Relaxed surfaces of PtNi3Ge4 (Pm)

Miller indices refer to the conventional cell with roughly a = 5.4 Å, b = 3.5 Å, c = 5.8 Å, beta = 90.2°. A slab's termination, or an adsorbate's site, needn't be the most stable one. Unless it was free, the lattice is the bulk crystal's, which may come from another functional.

A (011) slab (16 Ge, 12 Ni and 4 Pt atoms), relaxed in r2SCAN with the first 12 atoms held:
32
Lattice="5.4035 0 0 -0.0132 6.9001 0 0 0 25.4153" pbc="T T F"
Ni 0.004 0.108 11.024
Ni 2.685 3.514 10.998
Ni 2.745 0.654 11.349
Pt 5.383 4.126 11.361
Ge 1.078 2.022 12.161
Ge 1.681 5.618 12.247
Ge 4.337 0.268 13.168
Ge 3.635 3.804 13.219
Ni 2.685 1.716 14.027
Ni -0.01 5.209 14.053
Pt 5.383 2.327 14.39
Ni 2.732 5.756 14.378
Ge 3.589 0.32 7.188
Ge 4.365 3.665 7.246
Ni 5.333 1.688 8.184
Ni 2.701 5.124 8.177
Pt 5.323 5.806 8.27
Ni 2.784 2.333 8.4
Ge 1.037 3.688 9.036
Ge 1.699 0.356 9.102
Ge 4.31 2.051 10.216
Ge 3.68 5.591 10.225
Ge 1.105 0.243 15.158
Ge 1.648 3.847 15.225
Ge 4.356 5.497 16.289
Ge 3.655 2.133 16.361
Ni 2.655 0.03 17
Ni 0.073 3.53 17.043
Ni 2.671 4.164 17.237
Pt 0.039 0.731 17.321
Ge 1.001 5.501 18.15
Ge 1.769 2.192 18.257

A (001) slab (12 Ge, 9 Ni and 3 Pt atoms), relaxed in r2SCAN with the first 12 atoms held:
24
Lattice="3.5226 0 0 0 5.4035 0 0 0 31.0259" pbc="T T F"
Ni 1.761 2.745 11.452
Ge 0 4.337 12.05
Ge 1.761 1.078 13.043
Ni 0 2.685 13.733
Pt 0 5.383 14.444
Ge 1.761 3.635 15.115
Ge 0 1.681 16.179
Ni 1.761 5.394 16.75
Ni 1.761 2.732 17.386
Ge 0 4.324 17.983
Ge 1.761 1.065 18.976
Ni 0 2.672 19.666
Ge 1.761 1.224 7.092
Ni 0 2.646 8.049
Pt 0 0.023 8.398
Ge 1.761 3.724 9.13
Ge 0 1.644 10.24
Ni 1.761 0.012 10.851
Pt 0 5.38 20.391
Ge 1.761 3.585 21.007
Ge 0 1.491 22.374
Ni 1.761 5.286 22.63
Ni 1.761 2.757 23.177
Ge 0 4.274 23.849

A (11-1) slab (16 Ge, 12 Ni and 4 Pt atoms), relaxed in r2SCAN with the first 14 atoms held:
32
Lattice="6.4503 0 0 -1.9348 6.6232 0 0 0 24.5149" pbc="T T F"
Ge 4.468 5.272 10.596
Pt 4.52 0.293 10.757
Ge -0.505 2.261 10.818
Ge 2.094 1.126 10.925
Ni 3.568 3.017 11.059
Ge 1.71 4.518 11.31
Ni -0.586 4.252 12.118
Ni 0.337 0.312 12.397
Ge 2.544 6.584 13.239
Pt 2.596 1.604 13.4
Ge 4.022 3.572 13.461
Ge 0.17 2.437 13.569
Ni 1.644 4.329 13.703
Ge -0.214 5.829 13.953
Ni 1.944 4.616 7.808
Ge -0.269 4.039 7.863
Ge 3.945 0.226 8.126
Ge 1.412 0.967 8.176
Pt 4.345 5.74 8.223
Ni 5.543 1.858 8.516
Ge 3.62 3.249 8.608
Ni 1.303 2.955 9.498
Ni 0.34 5.639 9.709
Ni 3.91 5.547 14.781
Ni 4.872 1.644 14.965
Ge 2.567 1.236 15.925
Pt 0.609 2.765 16.039
Ni -0.082 5.474 16.189
Ge 4.749 3.721 16.287
Ge 2.231 4.496 16.304
Ge 0.076 0.392 16.671
Ni 4.275 0.039 16.756

A (101) slab (12 Ge, 9 Ni and 3 Pt atoms), relaxed in r2SCAN with the first 10 atoms held:
24
Lattice="3.5226 0 0 0 8.0339 0 0 0 25.4664" pbc="T T F"
Ge 0 0.699 10.375
Ge 1.761 2.802 11.101
Ge 1.761 6.252 11.806
Pt 0 4.476 11.939
Ni 1.761 0.517 11.965
Ge 0 1.149 13.543
Ni 1.761 2.781 13.502
Ni 0 6.826 13.458
Ge 0 4.342 14.366
Ge 1.761 6.445 15.091
Ge 1.761 7.072 7.212
Ge 1.761 2.582 7.763
Pt 0 0.785 7.956
Ni 1.761 4.878 8.168
Ni 0 3.148 9.472
Ge 0 5.53 9.522
Ni 1.761 7.187 9.608
Ge 1.761 1.884 15.845
Pt 0 0.096 15.878
Ni 1.761 4.192 15.976
Ni 0 2.5 17.278
Ni 1.761 6.49 17.413
Ge 0 4.86 17.619
Ge 0 0.12 18.334

A (102) slab (32 Ge, 24 Ni and 8 Pt atoms), relaxed in r2SCAN with the first 28 atoms held:
64
Lattice="7.0452 0 0 0 12.3402 0 0 0 23.9846" pbc="T T F"
Ge 1.761 2.176 10.301
Ge 5.284 2.176 10.301
Ni 1.761 7.042 10.43
Ni 5.284 7.042 10.43
Ge 0 8.799 10.743
Ge 3.523 8.799 10.743
Ge 1.761 11.024 10.749
Ge 5.284 11.024 10.749
Pt 0 0.539 11.001
Pt 3.523 0.539 11.001
Ge 0 5.512 10.997
Ge 3.523 5.512 10.997
Ni 0 3.254 11.679
Ni 3.523 3.254 11.679
Ni 1.761 9.141 12.306
Ni 5.284 9.141 12.306
Ge 1.761 6.914 12.899
Ge 5.284 6.914 12.899
Ni 1.761 11.78 13.028
Ni 5.284 11.78 13.028
Ge 0 1.197 13.341
Ge 3.523 1.197 13.341
Ge 1.761 3.421 13.347
Ge 5.284 3.421 13.347
Pt 0 5.277 13.599
Pt 3.523 5.277 13.599
Ge 0 10.25 13.595
Ge 3.523 10.25 13.595
Ge 3.526 1.497 7.413
Ge 5.211 10.049 7.734
Ge 1.789 9.911 7.778
Ni 1.513 2.533 7.991
Ni 5.54 2.513 7.994
Ge 7.029 4.332 7.984
Ge 0.01 0.757 8.149
Ge 3.57 4.067 8.107
Ge 5.301 6.324 8.098
Ge 1.674 6.486 8.108
Pt 3.59 8.173 8.38
Pt 6.93 8.331 8.391
Ni 2.131 12.318 8.397
Ni 4.92 12.339 8.439
Ni 0.007 10.932 9.152
Ni 3.509 10.651 9.31
Ni 1.765 4.466 9.689
Ni 5.292 4.436 9.771
Ni 3.675 7.996 14.302
Ni 6.896 7.998 14.289
Ni 5.284 1.572 14.803
Ni 1.762 1.516 14.929
Ni 1.759 4.143 15.511
Ni 5.281 4.227 15.512
Ge 5.288 11.444 15.484
Ge 1.76 8.065 15.772
Ge 0.092 5.887 16.042
Ge 3.427 5.873 16.046
Pt 0.287 10.07 16.035
Pt 3.24 10.071 16.032
Ge 5.289 8.455 16.107
Ge 3.559 2.789 16.23
Ge 7.003 2.79 16.226
Ni 3.732 0.519 16.356
Ni 6.834 0.523 16.366
Ge 1.761 11.935 16.732

A (210) slab (20 Ge, 15 Ni and 5 Pt atoms), relaxed in r2SCAN with the first 16 atoms held:
40
Lattice="5.9331 0 0 0.0121 8.8788 0 0 0 24.4626" pbc="T T F"
Ni 1.171 1.394 10.653
Ni 1.812 5.808 10.685
Ge 2.406 3.441 10.878
Ge 0.609 7.847 10.921
Ge 5.473 5.262 11.398
Ge 3.395 0.737 11.509
Pt 4.798 2.801 11.712
Ni 4.093 7.239 11.714
Ni 1.171 4.189 12.797
Ni 1.812 8.603 12.829
Ge 2.406 6.236 13.022
Ge 0.597 1.763 13.065
Ge 5.473 8.057 13.541
Ge 3.395 3.532 13.653
Ni 4.081 1.155 13.858
Pt 4.798 5.597 13.855
Ge 5.356 8.572 7.169
Ge 3.823 3.947 7.294
Pt 4.935 6.122 7.646
Ni 4.111 1.687 7.653
Ge 1.044 5.083 8.418
Ge 2.273 0.614 8.529
Ni 2.027 2.992 8.615
Ni 1.077 7.497 8.607
Ge 5.596 2.585 9.166
Ge 3.322 6.892 9.266
Pt 4.768 0.018 9.645
Ni 4.081 4.501 9.689
Ni 1.173 6.934 14.832
Ni 1.796 2.456 14.865
Ge 2.534 0.038 15.272
Ge 0.445 4.435 15.357
Ni 3.93 3.939 15.908
Ge 5.243 2.021 16.004
Ge 3.692 6.347 16.039
Pt 4.983 8.412 15.966
Ni 1.138 0.931 16.849
Ni 1.893 5.322 16.854
Ge 2.157 3.018 17.209
Ge 1.016 7.479 17.236
